Relaxed structures: Fd-3m ZrMo2(111) on R-3m Sb2Te2Se(0001)

4 cells of ZrMo2(111) on 7 of Sb2Te2Se(0001), with [01-1] along [41-50]; the film is strained by +3.5% and +3.5% in the plane and −3.5% along its normal. The learned potential PET-MAD placed the film on the substrate, for up to three pairs of terminations. DFT then relaxed up to 6 Å on each side of the interface, with the rest of the substrate held and the rest of the film rigid, and the same atoms of each slab alone.

The interface (48 Mo, 42 Sb, 21 Se, 42 Te and 24 Zr atoms), relaxed in r2SCAN+rVV10:
177
Lattice="-2.0995 10.9095 0 -8.3982 -7.273 0 0 0 53.76" pbc="T T F"
Te -6.294 -3.638 6.646
Te -8.393 -0.001 6.646
Te -4.194 -0.001 6.646
Te -10.493 3.635 6.646
Te -6.294 3.635 6.646
Te -2.095 3.635 6.646
Te -4.194 7.272 6.646
Sb -8.395 -2.423 8.369
Sb -4.195 -2.423 8.369
Sb -6.295 1.214 8.369
Sb -2.096 1.213 8.369
Sb -8.395 4.85 8.369
Sb -4.195 4.85 8.369
Sb -2.096 8.486 8.369
Se -8.392 -4.846 10.166
Se -6.293 -1.21 10.166
Se -2.094 -1.21 10.166
Se -8.392 2.427 10.166
Se -4.193 2.427 10.166
Se -6.293 6.063 10.166
Se -2.094 6.063 10.166
Sb -6.299 -3.637 11.959
Sb -8.398 0 11.959
Sb -4.199 0 11.959
Sb 0 0 11.959
Sb -6.299 3.636 11.959
Sb -2.1 3.636 11.959
Sb -4.199 7.273 11.959
Te -8.398 -2.424 13.694
Te -4.199 -2.424 13.694
Te -6.299 1.212 13.694
Te -2.099 1.212 13.694
Te -8.398 4.849 13.694
Te -4.199 4.849 13.694
Te -2.099 8.485 13.694
Te -8.398 -4.849 16.803
Te -6.299 -1.212 16.803
Te -2.1 -1.212 16.803
Te -8.398 2.424 16.803
Te -4.199 2.424 16.803
Te -6.299 6.061 16.803
Te -2.099 6.061 16.803
Sb -6.299 -3.637 18.537
Sb -8.398 0 18.537
Sb -4.199 0 18.537
Sb 0 0 18.537
Sb -6.299 3.636 18.537
Sb -2.1 3.636 18.537
Sb -4.199 7.273 18.537
Se -8.398 -2.424 20.319
Se -4.199 -2.424 20.319
Se -6.299 1.212 20.319
Se -2.099 1.212 20.319
Se -8.398 4.849 20.319
Se -4.199 4.849 20.319
Se -2.099 8.485 20.319
Sb -8.398 -4.849 22.1
Sb -6.299 -1.212 22.1
Sb -2.1 -1.212 22.1
Sb -8.398 2.424 22.1
Sb -4.199 2.424 22.1
Sb -6.299 6.061 22.1
Sb -2.099 6.061 22.1
Te -6.299 -3.637 23.834
Te -8.398 0 23.834
Te -4.199 0 23.834
Te 0 0 23.834
Te -6.299 3.636 23.834
Te -2.1 3.636 23.834
Te -4.199 7.273 23.834
Te -8.398 -2.424 26.943
Te -4.199 -2.424 26.943
Te -6.299 1.212 26.943
Te -2.099 1.212 26.943
Te -8.398 4.849 26.943
Te -4.199 4.849 26.943
Te -2.099 8.485 26.943
Sb -8.398 -4.849 28.678
Sb -6.299 -1.212 28.678
Sb -2.1 -1.212 28.678
Sb -8.398 2.424 28.678
Sb -4.199 2.424 28.678
Sb -6.299 6.061 28.678
Sb -2.099 6.061 28.678
Se -4.203 -0.111 30.433
Se -2.171 3.65 30.376
Se -6.203 -3.622 30.474
Se -8.463 0.084 30.53
Se -10.477 3.624 30.476
Se -6.19 3.637 30.454
Se -4.224 7.19 30.494
Sb -4.338 -2.368 31.776
Sb -4.203 4.696 31.762
Sb -9.91 1.622 32.056
Sb -7.835 3.065 33.841
Sb -5.582 0.837 33.882
Sb -2.439 1.238 33.93
Te -6.739 5.919 33.945
Te -6.803 -2.214 34.001
Sb -1.484 4.218 33.977
Te -3.479 7.017 34.116
Te -7.861 -5.659 35.099
Te -3.47 -1.61 35.218
Te -8.843 0.26 35.202
Te -4.551 3.693 35.291
Mo -5.64 -3.521 36.216
Mo -6.173 -0.723 36.297
Mo -1.443 0.069 36.33
Mo -4.113 1.022 36.342
Mo -6.686 1.915 36.306
Mo -9.32 2.829 36.281
Mo -2.432 5.555 36.304
Mo -5.216 6.507 36.298
Mo -8.378 -2.586 36.379
Mo -1.959 2.834 36.367
Mo -2.972 8.427 36.393
Mo -7.2 4.704 36.497
Zr -7.73 -5.272 38.029
Zr -3.562 -1.701 38.109
Zr -8.791 0.121 38.105
Zr -4.595 3.777 38.154
Mo -6.688 -2.279 38.439
Mo -3.547 6.822 38.442
Mo -2.494 1.339 38.479
Mo -7.744 3.169 38.483
Zr -5.642 0.74 39.006
Zr -1.448 4.371 39.007
Zr -6.699 6.204 38.985
Zr -2.491 9.856 39.001
Mo -7.22 -3.803 40.602
Mo -5.13 -1.992 40.603
Mo -7.748 -1.082 40.61
Mo -3.015 -0.171 40.608
Mo -8.271 1.662 40.601
Mo -0.913 1.655 40.6
Mo -3.545 2.561 40.628
Mo -6.167 3.472 40.633
Mo -8.798 4.388 40.601
Mo -4.071 5.308 40.615
Mo -1.967 7.105 40.608
Mo -4.596 8.015 40.608
Zr -5.644 0.74 42.212
Zr -1.445 4.376 42.212
Zr -6.694 6.195 42.212
Zr -2.495 9.831 42.212
Mo -7.745 -5.319 42.72
Mo -3.546 -1.682 42.72
Mo -8.795 0.136 42.72
Mo -4.596 3.772 42.72
Zr -6.695 -2.289 43.236
Zr -2.496 1.347 43.236
Zr -7.745 3.166 43.236
Zr -3.546 6.802 43.236
Mo -8.267 -6.829 44.818
Mo -6.173 -5.013 44.811
Mo -8.791 -4.11 44.815
Mo -4.068 -3.192 44.818
Mo -9.317 -1.374 44.818
Mo -1.974 -1.377 44.811
Mo -4.591 -0.473 44.815
Mo -7.223 0.441 44.811
Mo -9.84 1.345 44.815
Mo -5.118 2.262 44.818
Mo -3.023 4.078 44.811
Mo -5.641 4.981 44.815
Zr -6.692 -2.284 46.337
Zr -2.493 1.352 46.337
Zr -7.742 3.17 46.337
Zr -3.542 6.807 46.337
Mo -5.653 0.742 46.736
Mo -1.454 4.379 46.736
Mo -6.702 6.197 46.736
Mo -2.503 9.833 46.736
Zr -7.745 -5.315 47.191
Zr -3.546 -1.678 47.191
Zr -8.794 0.14 47.191
Zr -4.595 3.777 47.191

The strained slab of Fd-3m ZrMo2(111) alone (48 Mo and 24 Zr atoms), relaxed in r2SCAN+rVV10:
72
Lattice="-2.0995 10.9095 0 -8.3982 -7.273 0 0 0 24" pbc="T T F"
Mo -5.546 -3.724 6.607
Mo -8.389 -2.716 6.602
Mo -4.299 1.075 6.605
Mo -6.46 1.839 6.644
Mo -1.989 3.009 6.614
Mo -7.255 4.952 6.63
Mo -2.378 5.523 6.619
Mo -2.883 8.494 6.585
Mo -6.192 -0.948 6.709
Mo -1.588 0.17 6.7
Mo -9.469 2.664 6.691
Mo -4.931 6.52 6.686
Zr -7.779 -5.371 8.039
Zr -3.549 -1.706 8.053
Zr -8.744 0.09 8.058
Zr -4.599 3.797 8.051
Mo -6.703 -2.362 8.637
Mo -2.53 1.339 8.631
Mo -7.745 3.138 8.554
Mo -3.501 6.798 8.645
Zr -5.655 0.703 9.182
Zr -1.445 4.351 9.189
Zr -6.674 6.173 9.182
Zr -2.51 9.823 9.182
Mo -7.224 -3.847 10.743
Mo -8.27 1.623 10.733
Mo -3.558 2.542 10.743
Mo -6.183 3.445 10.723
Mo -8.789 4.35 10.733
Mo -1.957 7.089 10.745
Mo -4.592 8.001 10.748
Mo -5.114 -2.021 10.755
Mo -7.747 -1.107 10.757
Mo -3.035 -0.189 10.75
Mo -0.918 1.634 10.754
Mo -4.064 5.252 10.762
Zr -5.644 0.715 12.367
Zr -1.445 4.352 12.367
Zr -6.694 6.17 12.367
Zr -2.495 9.806 12.367
Mo -7.746 -5.344 12.875
Mo -3.547 -1.707 12.875
Mo -8.796 0.111 12.875
Mo -4.597 3.748 12.875
Zr -6.696 -2.314 13.391
Zr -2.497 1.323 13.391
Zr -7.745 3.141 13.391
Zr -3.546 6.777 13.391
Mo -8.268 -6.854 14.972
Mo -6.173 -5.038 14.966
Mo -8.791 -4.135 14.97
Mo -4.069 -3.217 14.972
Mo -9.318 -1.399 14.972
Mo -1.974 -1.402 14.966
Mo -4.592 -0.498 14.97
Mo -7.223 0.417 14.966
Mo -9.841 1.32 14.97
Mo -5.119 2.238 14.972
Mo -3.024 4.053 14.966
Mo -5.642 4.957 14.97
Zr -6.692 -2.309 16.492
Zr -2.493 1.327 16.492
Zr -7.742 3.146 16.492
Zr -3.543 6.782 16.492
Mo -5.653 0.717 16.891
Mo -1.454 4.354 16.891
Mo -6.703 6.172 16.891
Mo -2.504 9.809 16.891
Zr -7.745 -5.34 17.346
Zr -3.546 -1.703 17.346
Zr -8.795 0.115 17.346
Zr -4.596 3.752 17.346

The interface (48 Mo, 42 Sb, 21 Se, 42 Te and 24 Zr atoms), relaxed in r2SCAN+rVV10:
177
Lattice="-2.0995 10.9095 0 -8.3982 -7.273 0 0 0 56" pbc="T T F"
Te -6.294 -3.638 7.224
Te -8.393 -0.001 7.224
Te -4.194 -0.001 7.224
Te -10.493 3.635 7.224
Te -6.294 3.635 7.224
Te -2.095 3.635 7.224
Te -4.194 7.272 7.224
Sb -8.395 -2.423 8.947
Sb -4.195 -2.423 8.947
Sb -6.295 1.214 8.947
Sb -2.096 1.213 8.947
Sb -8.395 4.85 8.947
Sb -4.195 4.85 8.947
Sb -2.096 8.486 8.947
Se -8.392 -4.846 10.744
Se -6.293 -1.21 10.744
Se -2.094 -1.21 10.744
Se -8.392 2.427 10.744
Se -4.193 2.427 10.744
Se -6.293 6.063 10.744
Se -2.094 6.063 10.744
Sb -6.299 -3.637 12.537
Sb -8.398 0 12.537
Sb -4.199 0 12.537
Sb 0 0 12.537
Sb -6.299 3.636 12.537
Sb -2.1 3.636 12.537
Sb -4.199 7.273 12.537
Te -8.398 -2.424 14.272
Te -4.199 -2.424 14.272
Te -6.299 1.212 14.272
Te -2.099 1.212 14.272
Te -8.398 4.849 14.272
Te -4.199 4.849 14.272
Te -2.099 8.485 14.272
Te -8.398 -4.849 17.381
Te -6.299 -1.212 17.381
Te -2.1 -1.212 17.381
Te -8.398 2.424 17.381
Te -4.199 2.424 17.381
Te -6.299 6.061 17.381
Te -2.099 6.061 17.381
Sb -6.299 -3.637 19.115
Sb -8.398 0 19.115
Sb -4.199 0 19.115
Sb 0 0 19.115
Sb -6.299 3.636 19.115
Sb -2.1 3.636 19.115
Sb -4.199 7.273 19.115
Se -8.398 -2.424 20.896
Se -4.199 -2.424 20.896
Se -6.299 1.212 20.896
Se -2.099 1.212 20.896
Se -8.398 4.849 20.896
Se -4.199 4.849 20.896
Se -2.099 8.485 20.896
Sb -8.398 -4.849 22.678
Sb -6.299 -1.212 22.678
Sb -2.1 -1.212 22.678
Sb -8.398 2.424 22.678
Sb -4.199 2.424 22.678
Sb -6.299 6.061 22.678
Sb -2.099 6.061 22.678
Te -6.299 -3.637 24.412
Te -8.398 0 24.412
Te -4.199 0 24.412
Te 0 0 24.412
Te -6.299 3.636 24.412
Te -2.1 3.636 24.412
Te -4.199 7.273 24.412
Te -8.398 -2.424 27.521
Te -4.199 -2.424 27.521
Te -6.299 1.212 27.521
Te -2.099 1.212 27.521
Te -8.398 4.849 27.521
Te -4.199 4.849 27.521
Te -2.099 8.485 27.521
Sb -8.398 -4.849 29.256
Sb -6.299 -1.212 29.256
Sb -2.1 -1.212 29.256
Sb -8.398 2.424 29.256
Sb -4.199 2.424 29.256
Sb -6.299 6.061 29.256
Sb -2.099 6.061 29.256
Se -6.292 -3.629 30.836
Se -0.037 -0.002 30.943
Se -6.256 3.614 30.913
Se -4.299 7.169 30.898
Se -4.067 -0.214 31.138
Se -8.353 0.218 31.088
Se -1.573 3.802 32.367
Sb -3.765 -2.405 32.598
Sb -6.831 1.699 32.678
Sb -7.511 -3.785 33.162
Sb -0.495 0.015 33.521
Sb -2.682 1.958 33.917
Sb -8.187 4.064 33.98
Sb -3.267 8.241 33.981
Te -6.645 -1.223 34.116
Te -6.423 6.788 36.148
Te -5.568 2.318 36.153
Te -2.116 5.311 36.16
Te -7.995 -4.646 36.334
Te -3.299 -0.548 36.283
Te -9.099 1.403 36.311
Zr -6.842 -1.244 36.981
Zr -2.603 2.405 36.974
Zr -7.868 4.189 36.988
Zr -3.667 7.879 36.985
Mo -6.229 -3.888 38.497
Mo -8.905 -2.967 38.513
Mo -4.277 -2.201 38.493
Mo -9.423 -0.436 38.513
Mo -4.821 0.578 38.498
Mo -7.246 1.424 38.517
Mo -5.209 3.374 38.603
Mo -3.222 5.107 38.602
Mo -5.717 5.976 38.605
Mo -8.419 -5.886 38.684
Mo -2.018 -0.319 38.654
Mo -10.018 2.429 38.653
Zr -6.817 -1.254 40.106
Zr -2.623 2.392 40.118
Zr -7.859 4.203 40.112
Zr -3.671 7.839 40.113
Mo -7.864 -4.278 40.614
Mo -3.679 -0.646 40.613
Mo -8.909 1.165 40.614
Mo -4.719 4.812 40.734
Zr -4.737 -3.659 41.149
Zr -5.776 1.751 41.146
Zr -0.52 -0.043 41.228
Zr -1.545 5.419 41.152
Mo -6.818 -5.498 42.756
Mo -7.345 -2.769 42.757
Mo -2.619 -1.862 42.756
Mo -5.242 -0.952 42.756
Mo -7.868 -0.044 42.756
Mo -3.146 0.868 42.757
Mo -8.395 2.686 42.757
Mo -1.043 2.685 42.756
Mo -3.669 3.593 42.756
Mo -6.292 4.503 42.756
Mo -4.195 6.323 42.757
Mo -2.092 8.139 42.756
Zr -4.718 -3.678 44.335
Zr -0.519 -0.041 44.335
Zr -5.768 1.777 44.335
Zr -1.569 5.413 44.335
Mo -6.817 -1.251 44.876
Mo -2.618 2.385 44.876
Mo -7.867 4.203 44.876
Mo -3.667 7.84 44.876
Zr -7.868 -4.283 45.391
Zr -3.669 -0.646 45.391
Zr -8.918 1.172 45.391
Zr -4.719 4.808 45.391
Mo -5.771 -2.457 46.984
Mo -8.383 -1.552 46.986
Mo -6.296 0.253 46.984
Mo -1.572 1.18 46.984
Mo -4.184 2.084 46.986
Mo -6.821 2.998 46.984
Mo -9.433 3.903 46.986
Mo -2.098 3.889 46.984
Mo -7.346 5.707 46.984
Mo -2.622 6.635 46.984
Mo -5.234 7.539 46.986
Mo -3.147 9.344 46.984
Zr -7.864 -4.275 48.396
Zr -3.665 -0.638 48.396
Zr -8.914 1.18 48.396
Zr -4.715 4.816 48.396
Mo -4.724 -3.673 48.811
Mo -0.525 -0.036 48.811
Mo -5.774 1.782 48.811
Mo -1.574 5.418 48.811

The strained slab of Fd-3m ZrMo2(111) alone (48 Mo and 24 Zr atoms), relaxed in r2SCAN+rVV10:
72
Lattice="-2.0995 10.9095 0 -8.3982 -7.273 0 0 0 25.6" pbc="T T F"
Zr -6.822 -1.259 6.998
Zr -2.647 2.347 6.998
Zr -7.912 4.185 6.997
Zr -3.704 7.801 6.998
Mo -8.431 -5.839 8.339
Mo -4.227 -2.209 8.342
Mo -9.474 -0.401 8.334
Mo -5.285 3.243 8.34
Mo -6.27 -3.968 8.366
Mo -8.973 -3.017 8.356
Mo -2.044 -0.329 8.364
Mo -4.77 0.611 8.371
Mo -7.312 1.498 8.367
Mo -10.019 2.42 8.362
Mo -3.121 5.123 8.366
Mo -5.824 6.07 8.365
Zr -6.832 -1.24 9.946
Zr -2.636 2.398 9.945
Zr -7.886 4.215 9.946
Zr -3.685 7.85 9.944
Mo -7.884 -4.262 10.407
Mo -3.679 -0.628 10.402
Mo -8.93 1.188 10.405
Mo -4.736 4.827 10.406
Zr -4.732 -3.655 10.957
Zr -0.533 -0.021 10.958
Zr -5.781 1.801 10.96
Zr -1.582 5.436 10.956
Mo -6.834 -5.484 12.543
Mo -7.361 -2.754 12.543
Mo -2.635 -1.847 12.543
Mo -5.258 -0.937 12.542
Mo -7.884 -0.029 12.543
Mo -3.162 0.882 12.543
Mo -8.411 2.701 12.543
Mo -1.059 2.699 12.542
Mo -3.685 3.608 12.543
Mo -6.308 4.517 12.542
Mo -4.211 6.337 12.543
Mo -2.108 8.154 12.542
Zr -4.734 -3.663 14.121
Zr -0.535 -0.027 14.121
Zr -5.784 1.792 14.121
Zr -1.585 5.428 14.121
Mo -6.833 -1.237 14.662
Mo -2.634 2.4 14.662
Mo -7.883 4.218 14.662
Mo -3.683 7.854 14.662
Zr -7.884 -4.268 15.177
Zr -3.685 -0.632 15.177
Zr -8.934 1.186 15.177
Zr -4.735 4.823 15.177
Mo -5.787 -2.442 16.77
Mo -8.399 -1.538 16.772
Mo -6.312 0.267 16.77
Mo -1.588 1.194 16.77
Mo -4.2 2.099 16.772
Mo -6.837 3.013 16.77
Mo -9.449 3.917 16.772
Mo -2.114 3.904 16.77
Mo -7.362 5.722 16.77
Mo -2.638 6.649 16.77
Mo -5.25 7.554 16.772
Mo -3.163 9.359 16.77
Zr -7.881 -4.26 18.182
Zr -3.681 -0.624 18.182
Zr -8.93 1.195 18.182
Zr -4.731 4.831 18.182
Mo -4.74 -3.658 18.597
Mo -0.541 -0.022 18.597
Mo -5.789 1.797 18.597
Mo -1.59 5.433 18.597

The interface (48 Mo, 42 Sb, 21 Se, 42 Te and 24 Zr atoms), relaxed in r2SCAN+rVV10:
177
Lattice="-2.0995 10.9095 0 -8.3982 -7.273 0 0 0 53.76" pbc="T T F"
Te -6.294 -3.638 6.601
Te -8.393 -0.001 6.601
Te -4.194 -0.001 6.601
Te -10.493 3.635 6.601
Te -6.294 3.635 6.601
Te -2.095 3.635 6.601
Te -4.194 7.272 6.601
Sb -8.395 -2.423 8.325
Sb -4.195 -2.423 8.325
Sb -6.295 1.214 8.325
Sb -2.096 1.213 8.325
Sb -8.395 4.85 8.325
Sb -4.195 4.85 8.325
Sb -2.096 8.486 8.325
Se -8.392 -4.846 10.121
Se -6.293 -1.21 10.121
Se -2.094 -1.21 10.121
Se -8.392 2.427 10.121
Se -4.193 2.427 10.121
Se -6.293 6.063 10.121
Se -2.094 6.063 10.121
Sb -6.299 -3.637 11.915
Sb -8.398 0 11.915
Sb -4.199 0 11.915
Sb 0 0 11.915
Sb -6.299 3.636 11.915
Sb -2.1 3.636 11.915
Sb -4.199 7.273 11.915
Te -8.398 -2.424 13.65
Te -4.199 -2.424 13.65
Te -6.299 1.212 13.65
Te -2.099 1.212 13.65
Te -8.398 4.849 13.65
Te -4.199 4.849 13.65
Te -2.099 8.485 13.65
Te -8.398 -4.849 16.759
Te -6.299 -1.212 16.759
Te -2.1 -1.212 16.759
Te -8.398 2.424 16.759
Te -4.199 2.424 16.759
Te -6.299 6.061 16.759
Te -2.099 6.061 16.759
Sb -6.299 -3.637 18.493
Sb -8.398 0 18.493
Sb -4.199 0 18.493
Sb 0 0 18.493
Sb -6.299 3.636 18.493
Sb -2.1 3.636 18.493
Sb -4.199 7.273 18.493
Se -8.398 -2.424 20.274
Se -4.199 -2.424 20.274
Se -6.299 1.212 20.274
Se -2.099 1.212 20.274
Se -8.398 4.849 20.274
Se -4.199 4.849 20.274
Se -2.099 8.485 20.274
Sb -8.398 -4.849 22.056
Sb -6.299 -1.212 22.056
Sb -2.1 -1.212 22.056
Sb -8.398 2.424 22.056
Sb -4.199 2.424 22.056
Sb -6.299 6.061 22.056
Sb -2.099 6.061 22.056
Te -6.299 -3.637 23.79
Te -8.398 0 23.79
Te -4.199 0 23.79
Te 0 0 23.79
Te -6.299 3.636 23.79
Te -2.1 3.636 23.79
Te -4.199 7.273 23.79
Te -8.398 -2.424 26.899
Te -4.199 -2.424 26.899
Te -6.299 1.212 26.899
Te -2.099 1.212 26.899
Te -8.398 4.849 26.899
Te -4.199 4.849 26.899
Te -2.099 8.485 26.899
Sb -8.398 -4.849 28.633
Sb -6.299 -1.212 28.633
Sb -2.1 -1.212 28.633
Sb -8.398 2.424 28.633
Sb -4.199 2.424 28.633
Sb -6.299 6.061 28.633
Sb -2.099 6.061 28.633
Se -2.018 3.673 30.211
Se -2.124 10.859 30.249
Se -6.276 -3.69 30.331
Se -6.281 3.747 30.285
Se -4.255 -0.156 30.495
Se -4.307 7.303 30.697
Se -8.915 0.129 31.628
Sb -4.38 -2.54 31.897
Sb -2.446 1.303 32.242
Sb -2.582 8.854 32.2
Sb -7.954 3.961 32.342
Sb -3.626 3.812 32.603
Sb -6.861 1.336 32.968
Te -3.448 -0.562 34.226
Te -6.614 5.747 34.205
Sb -1.155 4.328 34.28
Te -8.386 -5.549 34.545
Te -6.772 -1.582 34.85
Te -9.431 2.249 34.92
Te -3.613 7.192 34.859
Te -4.906 2.768 35.066
Zr -7.12 1.141 36.256
Zr -6.167 -4.186 36.385
Zr -1.72 -0.59 36.467
Zr -3.028 4.842 36.482
Mo -4.911 -1.16 36.843
Mo -6.229 4.386 36.795
Mo -0.941 2.577 36.894
Mo -1.825 7.799 36.87
Zr -8.268 -1.777 37.373
Zr -9.17 3.71 37.427
Zr -5.084 7.303 37.417
Zr -3.949 1.788 37.515
Mo -7.691 -4.484 38.911
Mo -5.579 -2.667 38.905
Mo -3.414 -0.883 38.913
Mo -6.08 0.012 38.884
Mo -1.342 0.948 38.938
Mo -8.665 0.955 38.913
Mo -6.609 2.753 38.9
Mo -4.591 4.57 38.941
Mo -7.172 5.53 38.91
Mo -2.449 6.391 38.947
Mo -2.89 9.094 38.939
Mo -1.934 3.704 38.963
Zr -8.191 -1.775 40.524
Zr -9.23 3.68 40.521
Zr -5.057 7.309 40.531
Zr -4.006 1.843 40.55
Mo -6.1 -4.201 41.023
Mo -1.891 -0.576 41.027
Mo -7.141 1.243 41.016
Mo -2.958 4.881 41.043
Zr -5.047 -1.178 41.551
Zr -0.848 2.458 41.551
Zr -6.097 4.277 41.551
Zr -1.898 7.913 41.551
Mo -6.621 -5.722 43.149
Mo -4.52 -3.904 43.149
Mo -2.422 -2.086 43.149
Mo -7.67 -0.267 43.149
Mo -0.321 -0.267 43.149
Mo -5.569 1.551 43.149
Mo -3.471 3.369 43.149
Mo -1.371 5.187 43.149
Mo -7.147 -2.997 43.151
Mo -2.948 0.64 43.151
Mo -8.197 2.458 43.151
Mo -3.998 6.094 43.151
Zr -5.05 -1.176 44.706
Zr -0.85 2.46 44.706
Zr -6.099 4.279 44.706
Zr -1.9 7.915 44.706
Mo -8.2 -1.782 45.261
Mo -4.001 1.854 45.261
Mo -9.25 3.673 45.261
Mo -5.051 7.309 45.261
Zr -6.1 -4.206 45.828
Zr -1.901 -0.57 45.828
Zr -7.15 1.248 45.828
Zr -2.951 4.885 45.828
Mo -8.248 -5.976 47.213
Mo -8.741 -3.361 47.217
Mo -4.049 -2.339 47.213
Mo -6.554 -1.476 47.219
Mo -9.298 -0.521 47.213
Mo -4.542 0.275 47.217
Mo -9.791 2.093 47.217
Mo -2.355 2.16 47.219
Mo -5.099 3.115 47.213
Mo -7.603 3.978 47.219
Mo -5.591 5.73 47.217
Mo -3.404 7.615 47.219

The strained slab of Fd-3m ZrMo2(111) alone (48 Mo and 24 Zr atoms), relaxed in r2SCAN+rVV10:
72
Lattice="-2.0995 10.9095 0 -8.3982 -7.273 0 0 0 24" pbc="T T F"
Zr -6.181 -4.286 6.659
Zr -1.982 -0.649 6.659
Zr -7.231 1.169 6.659
Zr -3.031 4.805 6.659
Mo -5.132 -1.258 7.138
Mo -0.933 2.378 7.138
Mo -6.181 4.196 7.137
Mo -1.983 7.833 7.137
Zr -8.281 -1.865 7.548
Zr -4.082 1.771 7.548
Zr -9.331 3.59 7.548
Zr -5.132 7.226 7.548
Mo -7.749 -4.592 9.042
Mo -3.55 -0.956 9.042
Mo -6.188 -0.041 9.042
Mo -8.799 0.863 9.042
Mo -1.989 3.595 9.042
Mo -4.599 4.499 9.042
Mo -7.238 5.413 9.041
Mo -3.039 9.05 9.042
Mo -5.66 -2.783 9.052
Mo -1.461 0.853 9.052
Mo -6.71 2.672 9.051
Mo -2.511 6.308 9.051
Zr -8.28 -1.862 10.64
Zr -4.081 1.774 10.64
Zr -9.33 3.593 10.64
Zr -5.131 7.229 10.64
Mo -6.181 -4.286 11.131
Mo -1.982 -0.65 11.131
Mo -7.231 1.168 11.131
Mo -3.032 4.805 11.131
Zr -5.132 -1.255 11.657
Zr -0.933 2.381 11.657
Zr -6.182 4.199 11.657
Zr -1.983 7.836 11.657
Mo -6.706 -5.8 13.256
Mo -4.605 -3.981 13.256
Mo -7.232 -3.074 13.258
Mo -2.506 -2.163 13.256
Mo -7.755 -0.345 13.256
Mo -0.406 -0.345 13.256
Mo -3.033 0.562 13.258
Mo -5.654 1.474 13.256
Mo -8.282 2.381 13.258
Mo -3.556 3.292 13.256
Mo -1.455 5.11 13.256
Mo -4.083 6.017 13.258
Zr -5.134 -1.253 14.813
Zr -0.935 2.383 14.813
Zr -6.184 4.202 14.813
Zr -1.985 7.838 14.813
Mo -8.285 -1.859 15.368
Mo -4.086 1.777 15.368
Mo -9.334 3.595 15.368
Mo -5.135 7.232 15.368
Zr -6.185 -4.284 15.935
Zr -1.986 -0.647 15.935
Zr -7.235 1.171 15.935
Zr -3.036 4.808 15.935
Mo -8.333 -6.053 17.32
Mo -8.826 -3.438 17.324
Mo -4.134 -2.416 17.32
Mo -6.638 -1.554 17.326
Mo -9.382 -0.598 17.32
Mo -4.627 0.198 17.324
Mo -9.875 2.016 17.324
Mo -2.439 2.083 17.326
Mo -5.183 3.038 17.32
Mo -7.688 3.901 17.326
Mo -5.676 5.653 17.324
Mo -3.489 7.538 17.326
